Relaxed crystal structures

CaSiN2 (P212121), relaxed in r2SCAN:
{"group": "P2_12_12_1", "cell": {"a": 5.203, "b": 5.328, "c": 7.102}, "sites": [["Ca", "4a", 0.0418, 0.1211, 0.1084], ["Si", "4a", 0.0384, 0.6789, 0.8723], ["N", "4a", 0.0557, 0.3588, 0.8213], ["N", "4a", 0.1581, 0.2117, 0.4321]]}

LiCaMgSiN3 (C2/m), relaxed in HSEsol:
{"group": "C2/m", "cell": {"a": 5.819, "b": 9.708, "c": 5.665, "beta": 96.88}, "sites": [["Ca", "4g", 0, 0.32, 0], ["Mg", "4h", 0, 0.2429, 0.5], ["Si", "4i", 0.3171, 0, 0.3721], ["Li", "4i", 0.9149, 0, 0.1851], ["N", "4i", 0.6118, 0, 0.314], ["N", "8j", 0.1894, 0.1493, 0.2628]]}

NaLi2CaAlSiN4 (Pc), relaxed in r2SCAN:
{"group": "Pc", "cell": {"a": 5.832, "b": 6.681, "c": 5.563, "beta": 90.2}, "sites": [["Ca", "2a", 0.025, 0.8638, 0.241], ["Na", "2a", 0.9867, 0.6176, 0.7559], ["Al", "2a", 0.6409, 0.8876, 0.5843], ["Si", "2a", 0.4002, 0.6138, 0.4325], ["Li", "2a", 0.6608, 0.3624, 0.5811], ["Li", "2a", 0.3766, 0.1519, 0.4151], ["N", "2a", 0.3102, 0.8486, 0.5541], ["N", "2a", 0.7007, 0.6398, 0.4338], ["N", "2a", 0.3058, 0.4116, 0.6228], ["N", "2a", 0.7497, 0.1028, 0.4037]]}

Li2CaMgAl2N4 (Pc), relaxed in r2SCAN:
{"group": "Pc", "cell": {"a": 5.816, "b": 6.756, "c": 5.705, "beta": 89.99}, "sites": [["Ca", "2a", 0.02, 0.8812, 0.241], ["Li", "2a", 1.051, 0.6394, 0.7392], ["Al", "2a", 0.6175, 0.8839, 0.5818], ["Al", "2a", 0.3556, 0.6176, 0.4169], ["Mg", "2a", 0.6642, 0.3729, 0.5669], ["Li", "2a", 0.3527, 0.1411, 0.413], ["N", "2a", 0.2825, 0.8615, 0.566], ["N", "2a", 0.6921, 0.6474, 0.4232], ["N", "2a", 0.2678, 0.3958, 0.5965], ["N", "2a", 0.7246, 0.1048, 0.4005]]}

Li2CaBeAl2N4 (Pc), relaxed in HSEsol:
{"group": "Pc", "cell": {"a": 5.911, "b": 6.241, "c": 5.401, "beta": 89.21}, "sites": [["Ca", "2a", 0.01, 0.8821, 0.241], ["Li", "2a", 0.0235, 0.6251, 0.7603], ["Al", "2a", 0.6032, 0.8755, 0.5753], ["Al", "2a", 0.3406, 0.6048, 0.394], ["Be", "2a", 0.6753, 0.3809, 0.5568], ["Li", "2a", 0.3479, 0.1521, 0.4167], ["N", "2a", 0.2843, 0.8635, 0.5593], ["N", "2a", 0.6715, 0.6147, 0.3828], ["N", "2a", 0.2161, 0.3923, 0.583], ["N", "2a", 0.7115, 0.1334, 0.4096]]}

Li2CaMgGa2N4 (Pc), relaxed in HSEsol:
{"group": "Pc", "cell": {"a": 5.596, "b": 6.686, "c": 5.734, "beta": 89.99}, "sites": [["Ca", "2a", 0.025, 0.878, 0.241], ["Mg", "2a", 0.959, 0.6071, 0.7565], ["Ga", "2a", 0.6299, 0.8917, 0.58], ["Ga", "2a", 0.3692, 0.6098, 0.4255], ["Li", "2a", 0.642, 0.3598, 0.592], ["Li", "2a", 0.3594, 0.155, 0.4087], ["N", "2a", 0.2826, 0.8663, 0.5686], ["N", "2a", 0.7302, 0.6301, 0.4368], ["N", "2a", 0.2402, 0.397, 0.6052], ["N", "2a", 0.7475, 0.1224, 0.401]]}

Li4Ca2MgSi2N6 (C2/m), relaxed in HSEsol:
{"group": "C2/m", "cell": {"a": 5.827, "b": 9.705, "c": 5.55, "beta": 94.66}, "sites": [["Ca", "4g", 0, 0.3222, 0], ["Mg", "2a", 0, 0, 0], ["Si", "4i", 0.321, 0, 0.3677], ["Li", "8j", 0.3394, 0.3285, 0.3752], ["N", "4i", 0.6225, 0, 0.3116], ["N", "8j", 0.1774, 0.1444, 0.252]]}

Li2CaMgAl2N4 (P1), relaxed in r2SCAN:
{"group": "P1", "cell": {"a": 5.661, "b": 6.741, "c": 5.708, "alpha": 90.34, "beta": 90.24, "gamma": 89.4}, "sites": [["Ca", "1a", 0.022, 0.88, 0.241], ["Ca", "1a", -0.0036, 0.1257, 0.7412], ["Li", "1a", -0.0254, 0.6163, 0.7022], ["Mg", "1a", 0.9811, 0.367, 0.2542], ["Al", "1a", 0.6158, 0.8833, 0.5787], ["Al", "1a", 0.6016, 0.1134, 0.0872], ["Al", "1a", 0.357, 0.6083, 0.4344], ["Al", "1a", 0.3435, 0.3845, 0.9193], ["Li", "1a", 0.6428, 0.3661, 0.5915], ["Mg", "1a", 0.6418, 0.6361, 0.0744], ["Li", "1a", 0.3536, 0.1517, 0.4273], ["Li", "1a", 0.3293, 0.8531, 0.8997], ["N", "1a", 0.2812, 0.8617, 0.5624], ["N", "1a", 0.2605, 0.1453, 0.0741], ["N", "1a", 0.7043, 0.6359, 0.4314], ["N", "1a", 0.6922, 0.3548, 0.9449], ["N", "1a", 0.2385, 0.3954, 0.6031], ["N", "1a", 0.2551, 0.5976, 0.1137], ["N", "1a", 0.7259, 0.1079, 0.4004], ["N", "1a", 0.7103, 0.8947, 0.9016]]}

Li2CaMgAl2N4 (P21/c), relaxed in r2SCAN:
{"group": "P2_1/c", "cell": {"a": 11.54, "b": 6.724, "c": 5.795, "beta": 99.21}, "sites": [["Ca", "4e", 0.0207, 0.1342, 0.2402], ["Mg", "4e", 0.4448, 0.6631, 0.3964], ["Al", "4e", 0.1899, 0.8567, 0.4947], ["Al", "4e", 0.3253, 0.1411, 0.6564], ["Li", "4e", 0.1901, 0.3989, 0.4497], ["Li", "4e", 0.3195, 0.5664, 0.7091], ["N", "4e", 0.1535, 0.1159, 0.6022], ["N", "4e", 0.1332, 0.6449, 0.6558], ["N", "4e", 0.3559, 0.875, 0.5569], ["N", "4e", 0.3751, 0.3624, 0.4898]]}
